Relaxed structures from a DFT study of an O vacancy holding one H in amorphous In-Zn oxide (In:Zn = 1:3)

They can include metastable forms and reference structures, such as a clean host or a free molecule. Learned potentials proposed many of the starting structures, and made any amorphous part.

A periodic cell (HIn18O80Zn54, charge +1), relaxed in HSE06:
153
Lattice="12.2725 0 0 0 12.2725 0 0 0 12.2725" pbc="T T T"
Zn 2.092 0.541 0.124
O 6.927 1.85 0.186
O 11.945 8.901 0.16
Zn 10.167 7.975 0.306
Zn 2.514 9.314 0.25
In 8.978 1.727 0.384
Zn 3.214 3.181 0.435
O 0.092 12.137 0.423
Zn 5.422 5.097 0.616
O 4.585 6.87 0.553
O 10.906 2.413 0.909
In 10.626 4.439 0.851
O 0.439 4.518 1.142
O 7.258 5.558 1.196
O 1.923 7.685 1.334
Zn 5.261 11.128 1.383
O 2.095 1.927 1.558
Zn 7.336 7.481 1.644
O 3.986 9.666 1.578
Zn 5.771 2.306 1.684
O 4.521 3.779 1.783
H 9.004 11.983 1.844
Zn 0.225 8.578 2.012
O 9.232 8.125 2.142
O 8.861 0.601 2.206
Zn 0.373 2.639 2.231
O 7.125 10.666 2.224
O 5.095 0.527 2.34
Zn 1.092 5.826 2.382
In 3.879 7.539 2.428
Zn 0.305 11.804 2.388
Zn 9.723 9.952 2.713
Zn 7.821 4.492 2.808
O 9.911 4.695 2.773
Zn 3.27 1.081 2.942
Zn 7.02 0.339 2.999
O 11.686 10.104 2.952
O 7.112 2.707 3.113
O 2.861 5.802 3.095
O 5.95 7.691 3.137
O 12.075 7.048 3.233
O 11.941 1.121 3.259
Zn 3.275 10.262 3.296
O 2.123 11.754 3.312
In 9.948 6.713 3.646
Zn 10.148 0.68 3.835
In 3.794 4.197 3.848
In 6.546 9.544 3.834
O 2.789 8.471 3.996
O 8.015 5.952 4.1
O 0.444 3.599 4.285
Zn 10.771 3.834 4.326
O 3.971 2.179 4.421
O 9.47 11.151 4.379
Zn 1.075 7.817 4.625
O 4.759 10.202 4.668
O 6.75 0.329 4.917
O 5.537 4.646 4.872
Zn 6.29 6.467 4.909
In 6.192 2.553 4.999
Zn 0.063 1.76 5.144
O 10.242 2.116 5.182
O 10.236 8.158 5.225
Zn 1.599 11.445 5.189
In 11.076 10.186 5.402
Zn 5.009 11.993 5.452
O 10.323 5.233 5.633
Zn 3.712 8.639 5.644
O 0.821 9.566 5.616
O 7.503 9.485 5.675
O 12.089 12.04 5.682
Zn 8.356 4.949 5.832
O 2.961 4.279 5.915
Zn 1.044 4.677 5.857
Zn 8.09 11.414 5.881
O 0.922 6.636 6.144
O 3.195 12.236 6.124
O 5.043 7.37 6.245
Zn 11.346 6.908 6.299
O 7.68 3.195 6.362
In 3.215 2.254 6.56
O 7.632 6.496 6.735
Zn 4.11 5.573 6.802
O 5.267 1.803 6.878
O 1.149 1.88 6.897
In 8.874 8.214 6.943
Zn 6.027 9.008 6.904
In 9.351 1.987 7.04
O 10.121 9.932 7.41
Zn 0.165 0.177 7.543
O 8.249 0.21 7.544
O 3.228 9.166 7.487
Zn 1.198 9.357 7.477
O 5.663 10.908 7.526
O 0.193 4.523 7.732
Zn 10.542 4.883 7.66
Zn 6.409 3.127 7.933
In 3.523 11.214 7.908
O 10.31 6.867 7.985
Zn 6.274 0.504 8.115
O 5.447 4.757 8.092
O 10.874 1.056 8.247
O 1.433 11.181 8.319
O 9.405 3.578 8.404
Zn 0.911 6.279 8.449
O 2.895 6.109 8.452
O 7.267 8.524 8.461
In 6.743 6.345 8.609
In 0.752 2.799 8.796
O 2.936 3.049 8.78
O 0.483 8.293 8.838
Zn 11.016 9.21 9.014
In 3.552 7.962 9.192
In 9.592 11.917 9.24
Zn 6.46 10.231 9.285
O 4.323 0.065 9.423
O 6.618 1.896 9.496
In 4.021 4.738 9.741
O 5.129 6.754 9.91
Zn 3.172 1.552 9.958
O 8.22 6.309 10.047
Zn 10.338 6.483 10.024
Zn 9.992 2.934 10.071
O 4.873 9.403 10.102
O 11.31 10.906 10.116
O 8.107 10.694 10.177
Zn 0.94 11.437 10.214
O 1.22 1.138 10.307
O 0.022 6.141 10.323
Zn 8.208 8.4 10.3
O 11.894 3.261 10.528
O 10.09 8.394 10.562
Zn 0.465 7.984 10.849
O 9.863 1.045 10.892
Zn 7.031 3.192 10.909
Zn 4.179 11.001 10.924
O 2.448 8.05 10.964
Zn 5.677 0.988 11.18
O 5.49 4.24 11.151
Zn 0.679 4.678 11.387
Zn 5.495 7.95 11.437
O 2.651 4.689 11.482
Zn 11.833 1.49 11.577
O 8.856 3.64 11.585
O 2.377 11.01 11.582
O 3.843 1.546 11.767
Zn 8.183 5.543 11.782
O 5.869 11.415 11.852
Zn 2.757 6.513 12.143
O 7.248 8.485 12.117
Zn 7.587 10.462 12.139
O 10.063 6.115 12.163
In 10.783 10.76 12.185

A periodic cell (HIn18O80Zn54, charge +1), relaxed in r2SCAN:
153
Lattice="12.2725 0 0 0 12.2725 0 0 0 12.2725" pbc="T T T"
Zn 2.606 6.475 0.011
Zn 2.039 0.5 0.117
O 6.918 1.743 0.176
O 11.855 8.866 0.169
Zn 7.645 10.302 0.24
Zn 2.513 9.336 0.28
In 8.992 1.501 0.424
Zn 3.213 3.15 0.42
Zn 10.082 7.965 0.376
O 0.015 12.084 0.414
Zn 5.379 5.05 0.625
O 4.505 6.792 0.583
In 10.545 4.382 0.828
O 10.894 2.343 0.873
O 0.374 4.47 1.165
O 7.211 5.513 1.221
O 1.907 7.834 1.373
Zn 5.269 11.163 1.37
O 2.094 1.883 1.522
O 4.058 9.668 1.566
Zn 5.808 2.27 1.685
Zn 7.308 7.417 1.708
O 4.519 3.708 1.791
Zn 0.321 2.57 2.024
Zn 0.158 8.563 2.029
O 9.131 8.208 2.126
O 8.979 0.376 2.18
O 7.183 10.581 2.254
O 5.138 0.499 2.386
Zn 0.255 11.798 2.375
In 3.812 7.495 2.452
Zn 9.449 10.506 2.497
Zn 7.837 4.492 2.84
O 9.897 4.763 2.771
Zn 0.861 5.423 2.826
Zn 3.27 1.065 2.907
O 11.512 10.151 2.897
Zn 7.189 0.363 2.962
O 2.763 5.741 3.046
O 7.172 2.687 3.094
O 12.001 1.189 3.247
O 5.895 7.645 3.172
O 12.043 7.048 3.282
Zn 3.279 10.235 3.263
O 2.111 11.725 3.259
In 9.896 6.853 3.62
Zn 10.11 0.831 3.715
In 3.778 4.183 3.835
In 6.53 9.494 3.878
O 2.803 8.458 4.037
O 8.002 5.998 4.111
O 0.467 3.907 4.203
Zn 10.779 3.96 4.33
O 3.969 2.144 4.417
O 9.437 11.285 4.425
Zn 1.084 7.804 4.627
O 4.744 10.222 4.67
O 5.557 4.636 4.812
O 6.727 0.349 4.863
Zn 6.26 6.466 4.919
In 6.224 2.56 4.988
Zn 0.09 1.793 5.079
O 10.32 2.213 5.124
In 11.081 10.217 5.179
Zn 1.625 11.434 5.151
Zn 4.929 12.104 5.243
O 10.217 8.219 5.291
O 0.812 9.571 5.583
O 12.109 12.05 5.608
O 10.311 5.277 5.715
Zn 3.725 8.658 5.674
O 7.488 9.52 5.732
Zn 8.355 5.013 5.846
Zn 8.083 11.476 5.84
O 2.969 4.306 5.911
Zn 1.051 4.709 5.943
O 3.195 12.244 6.099
O 0.926 6.681 6.2
Zn 11.339 6.947 6.301
O 5.049 7.368 6.292
O 7.694 3.254 6.365
In 3.241 2.277 6.58
O 1.148 1.957 6.763
Zn 4.067 5.604 6.833
O 7.641 6.556 6.768
O 5.302 1.795 6.881
In 9.423 2.103 6.99
In 8.868 8.307 7.01
Zn 6.018 9.026 6.958
Zn 0.277 0.191 7.429
O 8.349 0.312 7.444
O 3.226 9.17 7.5
Zn 1.172 9.367 7.451
O 10.091 10.053 7.546
O 5.713 10.9 7.614
Zn 10.508 4.973 7.741
O 0.158 4.541 7.762
In 3.582 11.229 7.891
Zn 6.423 3.111 7.958
Zn 6.387 0.479 8.055
O 5.404 4.718 8.085
O 10.337 6.982 8.053
O 11.051 1.19 8.177
O 1.466 11.2 8.276
O 9.404 3.614 8.448
O 2.859 6.082 8.46
Zn 0.881 6.289 8.489
In 6.692 6.316 8.6
O 7.268 8.544 8.58
In 0.634 2.74 8.763
O 2.875 3.013 8.767
O 0.546 8.307 8.878
Zn 11.006 9.082 9.031
In 9.807 11.865 8.956
In 3.486 7.948 9.22
Zn 6.393 10.18 9.386
O 4.297 0.043 9.491
O 6.641 1.845 9.493
In 3.981 4.715 9.768
O 5.097 6.725 9.93
Zn 3.129 1.539 9.963
O 8.191 6.175 10.045
O 8.032 11.07 9.978
Zn 9.926 2.894 10.112
Zn 10.31 6.476 10.111
O 11.354 10.842 10.066
O 4.818 9.367 10.174
Zn 0.96 11.391 10.172
O 1.183 1.101 10.308
O 12.262 6.151 10.362
Zn 8.083 8.172 10.405
O 11.846 3.252 10.541
H 7.774 11.84 10.504
O 9.947 8.432 10.599
O 9.858 0.965 10.81
Zn 7.029 3.123 10.949
Zn 0.467 7.987 10.911
O 2.433 7.998 11.022
Zn 4.186 10.992 10.989
Zn 5.634 0.95 11.151
O 5.466 4.163 11.167
Zn 0.635 4.652 11.414
Zn 11.797 1.433 11.521
O 2.611 4.669 11.518
Zn 5.369 7.912 11.503
O 2.36 10.994 11.584
O 8.84 3.556 11.665
O 3.83 1.499 11.771
Zn 8.115 5.454 11.803
O 5.989 11.338 11.839
O 7.16 8.418 12.146
In 10.693 10.709 12.089
O 9.987 6.106 12.163

A periodic cell (HIn18O80Zn54, charge +1), relaxed in HSE06:
153
Lattice="12.2725 0 0 0 12.2725 0 0 0 12.2725" pbc="T T T"
Zn 2.624 6.481 0
Zn 2.039 0.504 0.082
O 6.925 1.754 0.185
O 11.85 8.862 0.171
Zn 7.641 10.293 0.249
Zn 2.53 9.333 0.273
In 8.991 1.506 0.414
Zn 3.225 3.143 0.412
Zn 10.081 7.95 0.379
O 0.015 12.092 0.412
Zn 5.38 5.055 0.625
O 4.508 6.801 0.594
O 10.882 2.356 0.849
In 10.542 4.384 0.854
O 0.361 4.465 1.169
O 7.211 5.508 1.219
O 1.914 7.836 1.37
Zn 5.276 11.168 1.375
O 2.096 1.872 1.502
O 4.061 9.674 1.567
Zn 5.812 2.279 1.698
Zn 7.308 7.408 1.711
O 4.516 3.712 1.789
Zn 0.319 2.548 1.986
Zn 0.154 8.547 2.023
O 9.133 8.167 2.128
O 8.97 0.402 2.177
O 7.186 10.574 2.272
O 5.142 0.504 2.385
Zn 0.267 11.812 2.376
In 3.8 7.492 2.452
Zn 9.444 10.551 2.481
Zn 7.83 4.503 2.85
O 9.894 4.765 2.783
Zn 0.86 5.408 2.838
Zn 3.27 1.068 2.904
O 11.52 10.16 2.888
Zn 7.184 0.371 2.972
O 7.163 2.694 3.112
O 2.767 5.738 3.058
O 11.996 1.203 3.243
O 5.885 7.652 3.172
O 12.037 7.046 3.288
Zn 3.282 10.227 3.262
O 2.12 11.722 3.264
In 9.892 6.854 3.632
Zn 10.11 0.845 3.717
In 3.79 4.19 3.837
In 6.522 9.487 3.877
O 2.805 8.453 4.037
O 8.007 6.004 4.126
O 0.46 3.915 4.232
Zn 10.777 3.968 4.349
O 3.953 2.162 4.412
O 9.452 11.292 4.421
Zn 1.086 7.799 4.633
O 4.748 10.213 4.671
O 5.565 4.629 4.8
O 6.732 0.355 4.873
Zn 6.252 6.464 4.912
In 6.224 2.562 4.994
Zn 0.079 1.803 5.083
O 10.313 2.217 5.141
In 11.105 10.216 5.112
Zn 1.632 11.439 5.155
O 10.224 8.234 5.293
Zn 4.95 12.079 5.276
O 0.808 9.571 5.581
O 12.115 12.045 5.591
O 10.303 5.287 5.721
Zn 3.724 8.655 5.676
O 7.494 9.511 5.713
Zn 8.095 11.468 5.838
O 2.985 4.308 5.916
Zn 8.347 5.024 5.866
Zn 1.069 4.725 5.953
O 3.204 12.243 6.105
O 0.919 6.692 6.209
Zn 11.331 6.952 6.311
O 5.047 7.37 6.287
O 7.689 3.251 6.37
In 3.238 2.28 6.562
O 1.156 1.95 6.778
O 7.638 6.571 6.786
O 5.29 1.806 6.867
Zn 4.067 5.605 6.855
Zn 6.039 9.016 6.948
In 9.411 2.089 6.997
In 8.876 8.307 7.013
Zn 0.255 0.187 7.419
O 8.337 0.312 7.444
O 3.224 9.163 7.511
Zn 1.171 9.36 7.453
O 10.046 10.044 7.588
O 5.699 10.898 7.594
Zn 10.528 4.957 7.73
O 0.177 4.54 7.769
In 3.569 11.217 7.881
Zn 6.405 3.114 7.95
Zn 6.374 0.483 8.051
O 5.412 4.733 8.103
O 10.329 6.965 8.055
O 11.021 1.154 8.17
O 1.46 11.197 8.259
O 9.425 3.599 8.435
O 2.867 6.092 8.48
Zn 0.883 6.293 8.505
In 6.696 6.324 8.61
O 7.263 8.543 8.578
In 0.668 2.749 8.759
O 2.886 3.021 8.767
O 0.522 8.315 8.88
Zn 10.991 9.094 9.048
In 9.787 11.855 8.961
In 3.497 7.951 9.227
Zn 6.382 10.177 9.362
O 4.289 0.026 9.464
O 6.616 1.85 9.49
In 3.985 4.722 9.774
Zn 3.142 1.53 9.943
O 5.1 6.735 9.926
O 8.015 11.071 9.97
Zn 9.936 2.896 10.111
O 8.18 6.18 10.05
Zn 10.316 6.483 10.113
O 11.344 10.856 10.08
O 4.816 9.368 10.174
Zn 0.961 11.39 10.155
O 1.194 1.096 10.297
O 12.268 6.147 10.371
Zn 8.089 8.17 10.399
O 11.865 3.237 10.515
H 7.756 11.816 10.522
O 9.949 8.425 10.612
O 9.843 0.964 10.813
Zn 7.02 3.12 10.948
Zn 0.469 7.982 10.912
O 2.437 8 11.014
Zn 4.188 11.001 10.972
Zn 5.644 0.951 11.167
O 5.466 4.179 11.162
Zn 0.632 4.638 11.414
Zn 11.781 1.417 11.493
O 2.612 4.672 11.514
Zn 5.373 7.915 11.504
O 2.363 10.989 11.572
O 3.836 1.5 11.75
O 8.834 3.553 11.651
Zn 8.134 5.447 11.807
O 5.987 11.342 11.844
O 7.163 8.418 12.141
In 10.714 10.707 12.096
O 10.002 6.086 12.164

A periodic cell (HIn18O80Zn54, charge +1), relaxed in r2SCAN:
153
Lattice="12.2725 0 0 0 12.2725 0 0 0 12.2725" pbc="T T T"
Zn 2.122 0.522 0.096
O 6.901 1.818 0.172
O 11.932 8.833 0.184
Zn 2.603 9.332 0.222
Zn 10.125 7.94 0.344
In 8.963 1.584 0.429
Zn 3.197 3.18 0.424
O 0.116 12.11 0.438
O 4.585 6.835 0.541
Zn 5.419 5.077 0.58
In 10.59 4.373 0.815
O 10.911 2.331 0.899
O 0.418 4.447 1.162
O 7.249 5.537 1.176
O 2.038 7.759 1.266
Zn 5.258 11.182 1.391
O 2.117 1.881 1.545
Zn 5.759 2.341 1.639
Zn 7.331 7.471 1.617
O 4.05 9.686 1.58
O 4.497 3.79 1.776
Zn 0.338 8.323 1.94
Zn 0.341 2.565 2.064
O 9.176 8.131 2.066
O 8.858 0.548 2.23
O 7.089 10.638 2.236
Zn 9.047 10.795 2.154
O 5.125 0.565 2.348
In 3.857 7.49 2.429
Zn 0.437 11.868 2.367
H 11.096 9.964 2.646
Zn 7.844 4.498 2.787
O 9.906 4.718 2.752
Zn 0.896 5.366 2.842
Zn 3.302 1.087 2.949
Zn 7.064 0.502 2.99
O 12.01 10.031 2.962
O 7.067 2.755 3.115
O 2.772 5.776 3.095
O 5.935 7.644 3.131
O 12.011 1.157 3.271
O 12.07 6.986 3.266
Zn 3.299 10.244 3.286
O 2.173 11.76 3.334
In 9.901 6.814 3.579
Zn 10.133 0.773 3.718
In 3.773 4.201 3.846
In 6.551 9.49 3.85
O 2.78 8.464 3.995
O 8.012 5.953 4.097
O 0.458 3.853 4.189
Zn 10.763 3.897 4.319
O 9.502 11.192 4.285
O 3.982 2.18 4.429
Zn 1.065 7.817 4.633
O 4.766 10.188 4.68
O 6.742 0.35 4.902
Zn 6.301 6.478 4.906
In 6.172 2.577 5.022
O 5.481 4.688 4.952
Zn 0.069 1.757 5.121
O 10.306 2.157 5.146
Zn 1.6 11.416 5.195
O 10.233 8.165 5.251
In 11.021 10.197 5.388
Zn 5.006 12 5.417
Zn 3.706 8.617 5.639
O 0.791 9.562 5.611
O 10.322 5.218 5.696
O 7.529 9.514 5.687
O 12.079 12.027 5.657
Zn 8.369 4.954 5.819
Zn 8.129 11.459 5.787
O 2.928 4.267 5.916
Zn 1.035 4.692 5.934
O 3.195 12.239 6.111
O 0.922 6.662 6.186
Zn 11.334 6.89 6.289
O 5.063 7.379 6.253
O 7.701 3.204 6.354
In 3.212 2.246 6.577
Zn 4.164 5.524 6.741
O 7.643 6.494 6.725
O 1.112 1.911 6.81
O 5.282 1.802 6.899
Zn 6.025 9.024 6.886
In 9.395 2.016 7.016
In 8.873 8.234 6.966
Zn 0.185 0.168 7.502
O 8.299 0.22 7.485
O 3.208 9.163 7.458
Zn 1.17 9.338 7.462
O 10.119 9.984 7.47
O 5.677 10.916 7.511
Zn 10.491 4.915 7.725
O 0.15 4.526 7.756
In 3.535 11.207 7.898
Zn 6.461 3.111 7.959
O 10.324 6.912 8.023
Zn 6.327 0.491 8.083
O 5.446 4.713 8.078
O 10.945 1.107 8.249
O 1.43 11.181 8.293
O 9.377 3.57 8.443
O 2.895 6.076 8.406
Zn 0.917 6.277 8.459
O 7.264 8.511 8.465
In 6.733 6.316 8.59
O 2.88 3.02 8.747
In 0.662 2.756 8.781
O 0.507 8.296 8.865
Zn 11.014 9.151 9.036
In 3.552 7.936 9.148
Zn 6.473 10.228 9.249
In 9.634 11.875 9.172
O 4.32 0.079 9.421
O 6.668 1.865 9.49
In 3.998 4.713 9.719
Zn 3.143 1.551 9.94
O 5.124 6.722 9.901
O 8.227 6.259 10.033
Zn 9.953 2.888 10.103
Zn 10.362 6.472 10.066
O 4.888 9.395 10.063
O 8.104 10.718 10.139
O 11.325 10.867 10.137
Zn 0.944 11.405 10.185
O 1.191 1.113 10.294
O 0.05 6.141 10.335
Zn 8.182 8.328 10.292
O 11.858 3.255 10.556
O 10.053 8.4 10.602
O 9.867 0.981 10.885
Zn 7.053 3.172 10.925
Zn 0.509 7.983 10.873
O 2.487 8.031 10.942
Zn 4.183 10.983 10.887
Zn 5.655 1.002 11.126
O 5.476 4.181 11.134
Zn 0.662 4.667 11.416
Zn 5.45 7.926 11.423
Zn 11.823 1.447 11.55
O 2.637 4.669 11.474
O 2.382 11.002 11.547
O 8.863 3.583 11.643
O 3.829 1.552 11.744
Zn 8.175 5.507 11.769
O 5.834 11.436 11.843
Zn 7.486 10.433 12.002
O 10.068 6.08 12.122
O 7.205 8.478 12.078
Zn 2.722 6.481 12.164
In 10.817 10.707 12.199

A periodic cell (HIn18O80Zn54, charge +1), relaxed in HSE06:
153
Lattice="12.2725 0 0 0 12.2725 0 0 0 12.2725" pbc="T T T"
Zn 2.124 0.529 0.064
O 6.915 1.819 0.18
O 11.921 8.83 0.173
Zn 2.617 9.332 0.22
Zn 10.12 7.932 0.336
In 8.969 1.594 0.436
Zn 3.215 3.175 0.416
O 0.113 12.119 0.43
Zn 5.42 5.082 0.583
O 4.587 6.844 0.552
In 10.589 4.383 0.838
O 10.905 2.35 0.885
O 0.407 4.451 1.165
O 7.249 5.54 1.176
O 2.04 7.761 1.262
Zn 5.284 11.17 1.398
O 2.119 1.876 1.526
Zn 7.327 7.47 1.619
O 4.053 9.686 1.585
Zn 5.769 2.335 1.655
O 4.505 3.785 1.774
Zn 0.335 8.319 1.926
Zn 0.342 2.553 2.04
O 9.175 8.104 2.062
O 8.862 0.558 2.231
Zn 9.042 10.806 2.18
O 5.13 0.559 2.349
O 7.089 10.636 2.287
In 3.842 7.488 2.431
Zn 0.443 11.878 2.366
H 11.117 9.963 2.656
Zn 7.837 4.509 2.795
O 9.903 4.724 2.76
Zn 3.304 1.087 2.94
Zn 0.899 5.362 2.852
O 12.037 10.034 2.93
Zn 7.067 0.495 3.004
O 7.068 2.756 3.13
O 2.785 5.763 3.089
O 5.92 7.647 3.135
O 12.012 1.167 3.27
O 12.062 6.986 3.26
Zn 3.293 10.233 3.285
O 2.18 11.758 3.337
In 9.896 6.818 3.577
Zn 10.14 0.773 3.728
In 3.793 4.205 3.845
In 6.527 9.478 3.864
O 2.771 8.455 3.996
O 8.019 5.959 4.106
O 0.454 3.861 4.209
Zn 10.762 3.901 4.329
O 9.518 11.191 4.3
O 3.975 2.192 4.422
Zn 1.041 7.833 4.633
O 4.756 10.178 4.689
O 6.738 0.353 4.914
O 5.496 4.673 4.934
Zn 6.294 6.469 4.905
In 6.175 2.574 5.024
Zn 0.057 1.766 5.13
O 10.3 2.158 5.16
O 10.231 8.158 5.244
Zn 1.588 11.422 5.19
In 11.011 10.199 5.422
Zn 5.005 11.988 5.423
Zn 3.694 8.612 5.643
O 0.77 9.569 5.619
O 10.313 5.208 5.708
O 7.528 9.5 5.678
O 12.076 12.032 5.66
Zn 8.361 4.956 5.83
Zn 8.12 11.449 5.793
O 2.946 4.268 5.915
Zn 1.053 4.71 5.937
O 3.192 12.243 6.113
O 0.912 6.675 6.186
O 5.052 7.377 6.25
Zn 11.319 6.879 6.29
O 7.694 3.197 6.359
In 3.213 2.251 6.558
O 7.63 6.497 6.734
O 1.121 1.918 6.828
Zn 4.153 5.532 6.766
O 5.269 1.809 6.887
Zn 6.035 9.011 6.883
In 9.384 2.006 7.018
In 8.874 8.213 6.958
O 10.11 9.95 7.446
Zn 0.179 0.18 7.505
O 8.29 0.222 7.487
O 3.207 9.16 7.473
Zn 1.173 9.341 7.47
O 5.667 10.909 7.5
Zn 10.514 4.891 7.716
O 0.174 4.53 7.762
In 3.527 11.203 7.883
Zn 6.439 3.11 7.951
O 10.312 6.887 8.021
Zn 6.318 0.494 8.072
O 5.447 4.724 8.09
O 10.912 1.073 8.242
O 1.431 11.184 8.286
O 9.397 3.551 8.434
O 2.901 6.087 8.425
Zn 0.917 6.29 8.466
O 7.269 8.502 8.461
In 6.733 6.315 8.594
O 2.901 3.031 8.75
In 0.711 2.784 8.786
O 0.479 8.308 8.866
Zn 10.993 9.174 9.043
In 3.562 7.941 9.156
Zn 6.47 10.213 9.228
In 9.619 11.907 9.197
O 4.314 0.06 9.397
O 6.645 1.866 9.489
In 4.006 4.723 9.728
Zn 3.16 1.541 9.921
O 5.127 6.731 9.895
O 8.211 6.245 10.032
Zn 9.964 2.903 10.11
Zn 10.371 6.484 10.061
O 4.889 9.394 10.065
O 8.092 10.751 10.107
O 11.311 10.884 10.143
Zn 0.944 11.41 10.176
O 1.204 1.116 10.285
O 0.057 6.141 10.341
Zn 8.173 8.29 10.288
O 11.88 3.249 10.533
O 10.038 8.401 10.596
O 9.857 0.995 10.896
Zn 7.045 3.161 10.927
Zn 0.514 7.983 10.865
O 2.493 8.035 10.935
Zn 4.189 10.992 10.876
Zn 5.669 0.994 11.141
O 5.484 4.2 11.129
Zn 0.663 4.663 11.419
Zn 5.449 7.929 11.425
Zn 11.813 1.445 11.531
O 2.642 4.674 11.472
O 2.387 10.999 11.539
O 8.859 3.58 11.642
O 3.84 1.552 11.725
Zn 8.19 5.496 11.774
O 5.838 11.429 11.848
Zn 7.497 10.432 11.954
O 10.078 6.067 12.116
O 7.208 8.483 12.068
Zn 2.737 6.489 12.158
In 10.835 10.707 12.205
